Relaxed crystal structures

TlSbSe2 (C2/c), relaxed in r2SCAN+rVV10:
{"group": "C2/c", "cell": {"a": 9.864, "b": 7.962, "c": 7.27, "beta": 123.31}, "sites": [["Tl", "4e", 0, 0.5788, 0.25], ["Sb", "4e", 0, 0.1017, 0.25], ["Se", "8f", 0.1913, 0.107, 0.7269]]}

CsSbTe4 (C2/c), relaxed in r2SCAN+rVV10:
{"group": "C2/c", "cell": {"a": 10.835, "b": 9.431, "c": 9.823, "beta": 99.09}, "sites": [["Cs", "4e", 0, 0.4045, 0.25], ["Sb", "4e", 0, -0.0261, 0.25], ["Te", "8f", 0.2071, -0.0567, 0.5013], ["Te", "8f", 0.8415, 0.7992, 0.3786]]}

CsSbTe4 (P-1), relaxed in r2SCAN+rVV10:
{"group": "P-1", "cell": {"a": 5.978, "b": 8.014, "c": 10.327, "alpha": 97.27, "beta": 95.12, "gamma": 76.01}, "sites": [["Cs", "2i", 0.4424, 0.4852, 0.2959], ["Sb", "2i", -0.2243, 0.9781, 0.2982], ["Te", "2i", 0.2219, 0.0274, 0.2611], ["Te", "2i", 0.7979, 0.7083, 1.089], ["Te", "2i", -0.1066, 0.7426, 0.4871], ["Te", "2i", 0.3111, 0.7721, 0.0228]]}

CsSb2Se4 (C2/m), relaxed in r2SCAN:
{"group": "C2/m", "cell": {"a": 28.698, "b": 4.089, "c": 9.754, "beta": 109.44}, "sites": [["Cs", "4i", 0.412, 0, 0.2389], ["Sb", "4i", 0.9046, 0, 0.7292], ["Sb", "4i", 0.7771, 0, 0.8604], ["Se", "4i", 0.45, 0, 0.6428], ["Se", "4i", 0.8008, 0, 0.1384], ["Se", "4i", 0.959, 0, 1.0011], ["Se", "4i", 0.3424, 0, 0.8537]]}

CsSbSe4 (P-1), relaxed in r2SCAN+rVV10:
{"group": "P-1", "cell": {"a": 5.886, "b": 8.21, "c": 8.756, "alpha": 93.01, "beta": 100.97, "gamma": 75.4}, "sites": [["Cs", "2i", 0.3128, 0.426, 0.2651], ["Sb", "2i", 0.8032, 0.942, 0.3137], ["Se", "2i", 0.1718, 0.0025, 0.2095], ["Se", "2i", 0.705, 0.6593, 0.1606], ["Se", "2i", 1.051, 0.7561, 0.5417], ["Se", "2i", 0.3173, 0.7976, 0.0225]]}

CsSbTeSe3 (P-1), relaxed in r2SCAN+rVV10:
{"group": "P-1", "cell": {"a": 5.894, "b": 8.343, "c": 8.976, "alpha": 93.92, "beta": 104.46, "gamma": 79.66}, "sites": [["Cs", "2i", 0.2926, 0.4262, 0.2712], ["Sb", "2i", 0.8166, 0.9324, 0.3079], ["Se", "2i", 0.1896, -0.0057, 0.2132], ["Se", "2i", 0.6986, 0.6441, 0.1514], ["Se", "2i", 0.0619, 0.763, 0.5395], ["Te", "2i", 0.2845, 0.7864, 0.0032]]}

CsSbTe4 (P21/c), relaxed in r2SCAN+rVV10:
{"group": "P2_1/n", "cell": {"a": 6.098, "b": 15.882, "c": 9.922, "beta": 99.53}, "sites": [["Cs", "4e", 0.2003, 0.7684, 0.3284], ["Sb", "4e", 0.6809, 1.0044, 0.2906], ["Te", "4e", 0.1912, 0.02, 0.2421], ["Te", "4e", 0.6444, 0.8537, 0.1404], ["Te", "4e", 0.7388, 0.8795, 0.5195], ["Te", "4e", 0.2439, 0.8899, -0.0289]]}

RbSbTe4 (P-1), relaxed in r2SCAN+rVV10:
{"group": "P-1", "cell": {"a": 6.125, "b": 8.146, "c": 9.642, "alpha": 102.06, "beta": 83.52, "gamma": 86.96}, "sites": [["Rb", "2i", 0.3003, 0.5529, 0.2789], ["Sb", "2i", 0.7783, 1.0001, 0.285], ["Te", "2i", 0.3099, 0.0429, 0.2526], ["Te", "2i", 0.8814, 0.7034, 0.0704], ["Te", "2i", 0.7494, 0.745, 0.4691], ["Te", "2i", 0.281, 0.785, -0.0564]]}

TlSbSe2 (P21/c), relaxed in r2SCAN+rVV10:
{"group": "P2_1/a", "cell": {"a": 12.708, "b": 12.246, "c": 6.328, "beta": 105.5}, "sites": [["Tl", "4e", 0.0797, 0.3233, 0.1683], ["Tl", "4e", 0.1015, 0.0729, 0.6906], ["Sb", "4e", 0.1611, 0.8258, 0.2202], ["Sb", "4e", 0.1396, 0.584, 0.6078], ["Se", "4e", 0.1338, 0.3246, 0.7129], ["Se", "4e", 0.1444, 0.5727, 0.2049], ["Se", "4e", 0.153, 0.8039, 0.6333], ["Se", "4e", 0.1525, 0.0516, 0.2183]]}

TlSbTe2 (P21/c), relaxed in r2SCAN+rVV10:
{"group": "P2_1/a", "cell": {"a": 13.018, "b": 12.991, "c": 6.628, "beta": 103.83}, "sites": [["Tl", "4e", 0.0884, 0.3063, 0.1784], ["Tl", "4e", 0.1071, 0.0634, 0.6693], ["Sb", "4e", 0.1384, 0.8014, 0.2611], ["Sb", "4e", 0.1509, 0.5602, 0.6853], ["Te", "4e", 0.1432, 0.3259, 0.7001], ["Te", "4e", 0.1324, 0.5726, 0.2401], ["Te", "4e", 0.1415, 0.8049, 0.6892], ["Te", "4e", 0.1314, 0.0535, 0.1783]]}

CsSbTe2Se2 (P-1), relaxed in r2SCAN+rVV10:
{"group": "P-1", "cell": {"a": 6.025, "b": 8.548, "c": 8.93, "alpha": 92.17, "beta": 99.58, "gamma": 77.14}, "sites": [["Cs", "2i", 0.3059, 0.4509, 0.2689], ["Sb", "2i", 0.7953, 0.9154, 0.3298], ["Te", "2i", 0.156, 0.0262, 0.2171], ["Se", "2i", 0.7203, 0.6699, 0.1602], ["Se", "2i", 0.0564, 0.7457, 0.549], ["Te", "2i", 0.3066, 0.8007, 0.9919]]}

CsSbTe4 (P21/c), relaxed in r2SCAN+rVV10:
{"group": "P2_1/n", "cell": {"a": 6.21, "b": 17.602, "c": 9.403, "beta": 98.72}, "sites": [["Cs", "4e", 0.1059, 0.7192, 0.2762], ["Sb", "4e", 0.7609, 0.9687, 0.3195], ["Te", "4e", 0.156, 0.0076, 0.2123], ["Te", "4e", 0.5927, 0.8321, 0.1771], ["Te", "4e", 0.9658, 0.8793, 0.5468], ["Te", "4e", 0.2253, 0.8969, 0.9969]]}

CsSbTe4 (P21/m), relaxed in r2SCAN+rVV10:
{"group": "P2_1/m", "cell": {"a": 14.746, "b": 4.352, "c": 6.951, "beta": 85.46}, "sites": [["Cs", "2e", 0.325, 0.25, 0.3554], ["Sb", "2e", 0.0207, 0.75, 0.752], ["Te", "2e", 0.1079, 0.75, 0.3714], ["Te", "2e", 0.1515, 0.25, 0.8794], ["Te", "2e", 0.3123, 0.75, 0.8403], ["Te", "2e", 0.448, 0.25, 0.8537]]}

TlSbSe2 (P21/m), relaxed in r2SCAN+rVV10:
{"group": "P2_1/m", "cell": {"a": 9.139, "b": 4.105, "c": 12.759, "beta": 109.9}, "sites": [["Tl", "2e", 0.0551, 0.25, 0.3559], ["Tl", "2e", 0.6863, 0.25, 0.1415], ["Sb", "2e", 0.1879, 0.25, 0.1103], ["Sb", "2e", 0.582, 0.25, 0.3898], ["Se", "2e", 0.0599, 0.25, 0.8953], ["Se", "2e", 0.2077, 0.25, 0.607], ["Se", "2e", 0.6064, 0.25, 0.8855], ["Se", "2e", 0.6546, 0.25, 0.6051]]}

TlSbSe2 (P-1), relaxed in r2SCAN+rVV10:
{"group": "P-1", "cell": {"a": 6.339, "b": 6.458, "c": 12.278, "alpha": 101.73, "beta": 96.49, "gamma": 104.37}, "sites": [["Tl", "2i", 0.0602, 0.3127, 0.6619], ["Tl", "2i", 0.5957, 0.2848, 0.9143], ["Sb", "2i", 0.0982, 0.2167, 0.1564], ["Sb", "2i", 0.5334, 0.2161, 0.4064], ["Se", "2i", 0.5165, 0.2273, 0.1726], ["Se", "2i", 0.1201, 0.2197, 0.3843], ["Se", "2i", 0.083, 0.1984, 0.9064], ["Se", "2i", 0.521, 0.2019, 0.6404]]}
